Relaxed structures: HfSSe on HfSe2

In the stack, the two sheets are strained by up to about 3% to share a cell.

The stack (Hf14S7Se21), relaxed in r2SCAN+rVV10:
42
Lattice="9.8447 0 0 4.9224 8.5258 0 0 0 23.5592" pbc="T T F"
Se 4.219 0.813 6.987
Se 10.547 2.03 6.987
Se 7.032 3.248 6.987
Se 3.516 4.465 6.987
Se 9.845 5.684 6.986
Se 6.329 6.902 6.987
Se 12.657 8.12 6.987
Hf 0 0 8.558
Hf 6.328 1.218 8.557
Hf 2.813 2.437 8.558
Hf 9.142 3.654 8.559
Hf 5.626 4.871 8.558
Hf 11.954 6.089 8.559
Hf 8.439 7.308 8.558
Se 2.108 0.41 10.121
Se 8.435 1.622 10.127
Se 4.923 2.842 10.133
Se 11.25 4.059 10.133
Se 7.738 5.28 10.128
Se 4.221 6.492 10.121
Se 10.548 7.714 10.132
Se 5.936 0.983 13.575
Se 9.454 2.201 13.58
Se 3.124 3.418 13.576
Se 6.636 4.634 13.58
Se 10.155 5.853 13.574
Se 13.668 7.075 13.587
Se 7.344 8.286 13.587
Hf 0.31 0.17 15.173
Hf 3.826 1.388 15.173
Hf 7.342 2.605 15.173
Hf 10.858 3.824 15.175
Hf 4.529 5.042 15.174
Hf 8.045 6.259 15.174
Hf 11.56 7.478 15.174
S 8.046 0.576 16.545
S 1.715 1.795 16.544
S 5.232 3.012 16.546
S 8.749 4.23 16.545
S 12.263 5.447 16.544
S 5.935 6.666 16.545
S 9.453 7.883 16.545

The stack (Hf14S7Se21), relaxed in r2SCAN+rVV10:
42
Lattice="9.8447 0 0 -4.9224 8.5258 0 0 0 23.5601" pbc="T T F"
Se 4.219 0.813 6.987
Se 0.703 2.03 6.987
Se 7.032 3.248 6.987
Se 3.516 4.465 6.987
Se 0 5.684 6.986
Se -3.516 6.902 6.987
Se 2.813 8.12 6.987
Hf 0 0 8.558
Hf 6.328 1.218 8.557
Hf 2.813 2.437 8.558
Hf -0.703 3.654 8.559
Hf 5.626 4.871 8.558
Hf 2.109 6.089 8.559
Hf -1.406 7.308 8.558
Se 2.108 0.41 10.121
Se 8.435 1.622 10.127
Se 4.923 2.842 10.133
Se 1.405 4.06 10.133
Se -2.107 5.28 10.128
Se 4.221 6.492 10.121
Se 0.703 7.714 10.132
Se 5.936 0.983 13.576
Se -0.391 2.201 13.581
Se 3.124 3.418 13.577
Se 6.636 4.634 13.581
Se 0.311 5.854 13.575
Se 3.823 7.075 13.588
Se -2.501 8.286 13.588
Hf 0.31 0.17 15.174
Hf 3.826 1.388 15.174
Hf 7.342 2.605 15.174
Hf 1.013 3.824 15.176
Hf 4.529 5.042 15.175
Hf -1.799 6.259 15.175
Hf 1.716 7.478 15.175
S 8.046 0.576 16.546
S 1.715 1.795 16.545
S 5.232 3.012 16.546
S -1.096 4.23 16.546
S 2.419 5.447 16.545
S 5.935 6.666 16.546
S -0.392 7.883 16.546
